Relaxed crystal structures

La3CSb (P63/mmc), relaxed in r2SCAN:
{"group": "P6_3/mmc", "cell": {"a": 7.119, "c": 6.285}, "sites": [["La", "6h", 0.8361, 0.6722, 0.25], ["C", "2a", 0, 0, 0], ["Sb", "2c", "1/3", "2/3", 0.25]]}

La3CSb (Cmcm), relaxed in r2SCAN:
{"group": "Cmcm", "cell": {"a": 4.146, "b": 12.957, "c": 10.549}, "sites": [["La", "4c", 0, 0.0508, 0.25], ["La", "8f", 0, 0.3718, 0.0441], ["Sb", "4c", 0, 0.7531, 0.25], ["C", "4a", 0, 0, 0]]}

Y3CBi (Cmcm), relaxed in r2SCAN:
{"group": "Cmcm", "cell": {"a": 3.886, "b": 12.867, "c": 9.738}, "sites": [["Y", "4c", 0, 0.0471, 0.25], ["Y", "8f", 0, 0.3792, 0.0468], ["Bi", "4c", 0, 0.7483, 0.25], ["C", "4a", 0, 0, 0]]}

Y3CTe (Cmcm), relaxed in r2SCAN:
{"group": "Cmcm", "cell": {"a": 3.848, "b": 12.673, "c": 9.647}, "sites": [["Y", "4c", 0, 0.0513, 0.25], ["Y", "8f", 0, 0.378, 0.0473], ["Te", "4c", 0, 0.7467, 0.25], ["C", "4a", 0, 0, 0]]}
